Relaxed structures: P-3m1 SrZn2P2(0001) on I4/mmm Ba2ZnN2(001)

6 cells of SrZn2P2(0001) on 5 of Ba2ZnN2(001), with [11-20] along [010]; the film is strained by +1.9% and −1.9% in the plane and +0.1% along its normal. The learned potential PET-MAD placed the film on the substrate, for up to three pairs of terminations. DFT then relaxed up to 6 Å on each side of the interface, with the rest of the substrate held and the rest of the film rigid, and the same atoms of each slab alone.

The interface (40 Ba, 40 N, 48 P, 24 Sr and 68 Zn atoms), relaxed in r2SCAN+rVV10:
220
Lattice="4.1458 0 0 0 20.7289 0 0 0 67.2" pbc="T T F"
Ba 0.011 -0.002 7.604
Ba 0.011 4.144 7.604
Ba 0.011 8.29 7.604
Ba 0.011 12.436 7.604
Ba 0.011 16.581 7.604
N 2.083 2.071 7.991
N 2.083 6.216 7.991
N 2.083 10.362 7.991
N 2.083 14.508 7.991
N 2.083 18.654 7.991
Zn 2.076 2.073 9.796
Zn 2.076 6.219 9.796
Zn 2.076 10.364 9.796
Zn 2.076 14.51 9.796
Zn 2.076 18.656 9.796
N 2.069 2.079 11.614
N 2.069 6.224 11.614
N 2.069 10.37 11.614
N 2.069 14.516 11.614
N 2.069 18.662 11.614
Ba 4.143 -0.001 11.754
Ba 4.143 4.145 11.754
Ba 4.143 8.291 11.754
Ba 4.143 12.436 11.754
Ba 4.143 16.582 11.754
Ba 2.073 2.073 14.188
Ba 2.073 6.219 14.188
Ba 2.073 10.364 14.188
Ba 2.073 14.51 14.188
Ba 2.073 18.656 14.188
N 0 0 14.37
N 0 4.146 14.37
N 0 8.291 14.37
N 0 12.437 14.37
N 0 16.583 14.37
Zn 0 0 16.194
Zn 0 4.146 16.194
Zn 0 8.291 16.194
Zn 0 12.437 16.194
Zn 0 16.583 16.194
N 0 0 18.018
N 0 4.146 18.018
N 0 8.291 18.018
N 0 12.437 18.018
N 0 16.583 18.018
Ba 2.073 2.073 18.2
Ba 2.073 6.219 18.2
Ba 2.073 10.364 18.2
Ba 2.073 14.51 18.2
Ba 2.073 18.656 18.2
Ba 0 0 20.645
Ba 0 4.146 20.645
Ba 0 8.292 20.645
Ba 0 12.437 20.645
Ba 0 16.583 20.645
N 2.073 2.073 20.827
N 2.073 6.219 20.827
N 2.073 10.364 20.827
N 2.073 14.51 20.827
N 2.073 18.656 20.827
Zn 2.073 2.073 22.651
Zn 2.073 6.219 22.651
Zn 2.073 10.364 22.651
Zn 2.073 14.51 22.651
Zn 2.073 18.656 22.651
N 2.073 2.073 24.476
N 2.073 6.219 24.476
N 2.073 10.364 24.476
N 2.073 14.51 24.476
N 2.073 18.656 24.476
Ba 0 0 24.657
Ba 0 4.146 24.657
Ba 0 8.291 24.657
Ba 0 12.437 24.657
Ba 0 16.583 24.657
N 4 0.121 27.147
Ba 2.088 2.059 27.095
Ba 2.059 6.202 27.099
Ba 2.062 10.375 27.061
Ba 2.069 14.508 27.121
Ba 2.108 18.606 27.181
N 4.127 8.323 27.256
N 4.11 12.454 27.258
N 0.007 16.579 27.35
N 4.116 4.239 27.386
Zn 0.278 20.676 28.887
Zn 0.016 8.251 29.048
Zn 4.141 12.364 29.061
Zn 4.089 4.11 29.185
Zn 4.086 16.349 29.162
N 1.107 20.233 30.417
N 0.028 8.076 30.846
N 0.097 12.035 30.827
Ba 2.129 10.244 30.929
N 3.835 16.06 30.937
N 4.032 3.824 30.99
Ba 1.88 1.878 31.223
Ba 2.125 6.246 31.198
Ba 3.154 18.723 31.172
Ba 1.817 14.348 31.311
Zn 0.066 4.468 32.791
Zn 0.103 8.379 32.787
Zn 0.121 12.027 32.777
Zn 3.8 16.085 33.001
Zn 1.365 19.461 33.748
P 1.164 10.171 33.826
P 1.606 17.184 33.849
P 3.672 6.454 33.913
Zn 3.614 2.077 34.009
P 3.558 13.843 33.966
P 3.463 20.554 34.001
P 1.516 3.217 34.215
Sr 1.539 7.848 35.76
Sr 3.389 11.351 35.836
Sr 1.488 14.759 35.867
Sr 3.566 18.111 35.988
Sr 3.561 4.496 36.111
Sr 1.469 0.903 36.182
P 3.538 2.079 37.945
P 3.548 8.973 37.87
P 1.435 12.443 37.907
P 3.541 15.889 37.931
P 1.471 19.324 37.931
P 1.472 5.544 37.956
Zn 1.464 3.202 38.592
Zn 3.537 6.657 38.592
Zn 1.464 10.112 38.592
Zn 3.537 13.566 38.592
Zn 1.464 17.021 38.592
Zn 3.537 20.476 38.592
Zn 3.542 2.087 40.433
Zn 1.469 5.542 40.433
Zn 3.542 8.996 40.433
Zn 1.469 12.451 40.433
Zn 3.542 15.906 40.433
Zn 1.469 19.361 40.433
P 1.467 3.224 41.103
P 3.54 6.678 41.103
P 1.467 10.133 41.103
P 3.54 13.588 41.103
P 1.467 17.043 41.103
P 3.54 20.498 41.103
Sr 1.466 0.916 43.057
Sr 3.539 4.371 43.057
Sr 1.466 7.825 43.057
Sr 3.539 11.28 43.057
Sr 1.466 14.735 43.057
Sr 3.539 18.19 43.057
P 3.538 2.067 45.012
P 1.465 5.521 45.012
P 3.538 8.976 45.012
P 1.465 12.431 45.012
P 3.538 15.886 45.012
P 1.465 19.34 45.012
Zn 1.464 3.202 45.681
Zn 3.537 6.657 45.681
Zn 1.464 10.112 45.681
Zn 3.537 13.566 45.681
Zn 1.464 17.021 45.681
Zn 3.537 20.476 45.681
Zn 3.542 2.087 47.522
Zn 1.469 5.542 47.522
Zn 3.542 8.996 47.522
Zn 1.469 12.451 47.522
Zn 3.542 15.906 47.522
Zn 1.469 19.361 47.522
P 1.467 3.224 48.193
P 3.54 6.678 48.193
P 1.467 10.133 48.193
P 3.54 13.588 48.193
P 1.467 17.043 48.193
P 3.54 20.498 48.193
Sr 1.466 0.916 50.146
Sr 3.539 4.371 50.146
Sr 1.466 7.825 50.146
Sr 3.539 11.28 50.146
Sr 1.466 14.735 50.146
Sr 3.539 18.19 50.146
P 3.538 2.067 52.101
P 1.465 5.521 52.101
P 3.538 8.976 52.101
P 1.465 12.431 52.101
P 3.538 15.886 52.101
P 1.465 19.34 52.101
Zn 1.464 3.202 52.77
Zn 3.537 6.657 52.77
Zn 1.464 10.112 52.77
Zn 3.537 13.566 52.77
Zn 1.464 17.021 52.77
Zn 3.537 20.476 52.77
Zn 3.542 2.087 54.611
Zn 1.469 5.542 54.611
Zn 3.542 8.996 54.611
Zn 1.469 12.451 54.611
Zn 3.542 15.906 54.611
Zn 1.469 19.361 54.611
P 1.467 3.216 55.276
P 3.54 6.671 55.276
P 1.467 10.126 55.276
P 3.54 13.581 55.276
P 1.467 17.035 55.276
P 3.54 20.49 55.276
Sr 1.465 0.89 57.212
Sr 3.538 4.345 57.212
Sr 1.465 7.8 57.212
Sr 3.538 11.255 57.212
Sr 1.465 14.71 57.212
Sr 3.538 18.165 57.212
P 3.538 2.047 59.281
P 1.465 5.502 59.281
P 3.538 8.957 59.281
P 1.465 12.412 59.281
P 3.538 15.866 59.281
P 1.465 19.321 59.281
Zn 1.465 3.178 59.628
Zn 3.538 6.632 59.628
Zn 1.465 10.087 59.628
Zn 3.538 13.542 59.628
Zn 1.465 16.997 59.628
Zn 3.538 20.452 59.628

The strained slab of P-3m1 SrZn2P2(0001) alone (48 P, 24 Sr and 48 Zn atoms), relaxed in r2SCAN+rVV10:
120
Lattice="4.1458 0 0 0 20.7289 0 0 0 40.32" pbc="T T F"
Zn 3.537 2.098 7.124
Zn 1.464 5.553 7.124
Zn 3.537 9.007 7.124
Zn 1.464 12.462 7.124
Zn 3.537 15.917 7.124
Zn 1.464 19.371 7.124
P 1.464 3.23 7.467
P 3.537 6.685 7.467
P 1.464 10.139 7.467
P 3.537 13.595 7.467
P 1.464 17.049 7.467
P 3.537 20.504 7.467
Sr 1.464 0.929 9.534
Sr 3.537 4.384 9.534
Sr 1.464 7.839 9.534
Sr 3.537 11.294 9.534
Sr 1.464 14.749 9.534
Sr 3.537 18.203 9.534
P 3.538 2.061 11.485
P 1.465 5.516 11.485
P 3.538 8.971 11.485
P 1.465 12.426 11.485
P 3.538 15.88 11.485
P 1.465 19.335 11.485
Zn 1.465 3.191 12.151
Zn 3.538 6.646 12.151
Zn 1.465 10.1 12.151
Zn 3.538 13.555 12.151
Zn 1.465 17.01 12.151
Zn 3.538 20.465 12.151
Zn 3.542 2.075 13.992
Zn 1.47 5.53 13.992
Zn 3.542 8.985 13.992
Zn 1.47 12.44 13.992
Zn 3.542 15.895 13.992
Zn 1.47 19.349 13.992
P 1.468 3.212 14.663
P 3.54 6.667 14.663
P 1.468 10.122 14.663
P 3.54 13.577 14.663
P 1.468 17.031 14.663
P 3.54 20.486 14.663
Sr 1.467 0.904 16.616
Sr 3.54 4.359 16.616
Sr 1.467 7.814 16.616
Sr 3.54 11.269 16.616
Sr 1.467 14.724 16.616
Sr 3.54 18.179 16.616
P 3.539 2.055 18.572
P 1.466 5.51 18.572
P 3.539 8.965 18.572
P 1.466 12.419 18.572
P 3.539 15.874 18.572
P 1.466 19.329 18.572
Zn 1.465 3.191 19.24
Zn 3.538 6.646 19.24
Zn 1.465 10.1 19.24
Zn 3.538 13.555 19.24
Zn 1.465 17.01 19.24
Zn 3.538 20.465 19.24
Zn 3.542 2.075 21.081
Zn 1.47 5.53 21.081
Zn 3.542 8.985 21.081
Zn 1.47 12.44 21.081
Zn 3.542 15.895 21.081
Zn 1.47 19.349 21.081
P 1.468 3.212 21.752
P 3.54 6.667 21.752
P 1.468 10.122 21.752
P 3.54 13.577 21.752
P 1.468 17.031 21.752
P 3.54 20.486 21.752
Sr 1.467 0.904 23.705
Sr 3.54 4.359 23.705
Sr 1.467 7.814 23.705
Sr 3.54 11.269 23.705
Sr 1.467 14.724 23.705
Sr 3.54 18.179 23.705
P 3.539 2.055 25.661
P 1.466 5.51 25.661
P 3.539 8.965 25.661
P 1.466 12.419 25.661
P 3.539 15.874 25.661
P 1.466 19.329 25.661
Zn 1.465 3.191 26.329
Zn 3.538 6.646 26.329
Zn 1.465 10.1 26.329
Zn 3.538 13.555 26.329
Zn 1.465 17.01 26.329
Zn 3.538 20.465 26.329
Zn 3.542 2.075 28.17
Zn 1.47 5.53 28.17
Zn 3.542 8.985 28.17
Zn 1.47 12.44 28.17
Zn 3.542 15.895 28.17
Zn 1.47 19.349 28.17
P 1.468 3.205 28.835
P 3.54 6.66 28.835
P 1.468 10.114 28.835
P 3.54 13.569 28.835
P 1.468 17.024 28.835
P 3.54 20.479 28.835
Sr 1.466 0.879 30.771
Sr 3.539 4.334 30.771
Sr 1.466 7.789 30.771
Sr 3.539 11.244 30.771
Sr 1.466 14.698 30.771
Sr 3.539 18.153 30.771
P 3.538 2.036 32.841
P 1.466 5.49 32.841
P 3.538 8.945 32.841
P 1.466 12.4 32.841
P 3.538 15.855 32.841
P 1.466 19.31 32.841
Zn 1.465 3.166 33.187
Zn 3.538 6.621 33.187
Zn 1.465 10.076 33.187
Zn 3.538 13.531 33.187
Zn 1.465 16.985 33.187
Zn 3.538 20.44 33.187
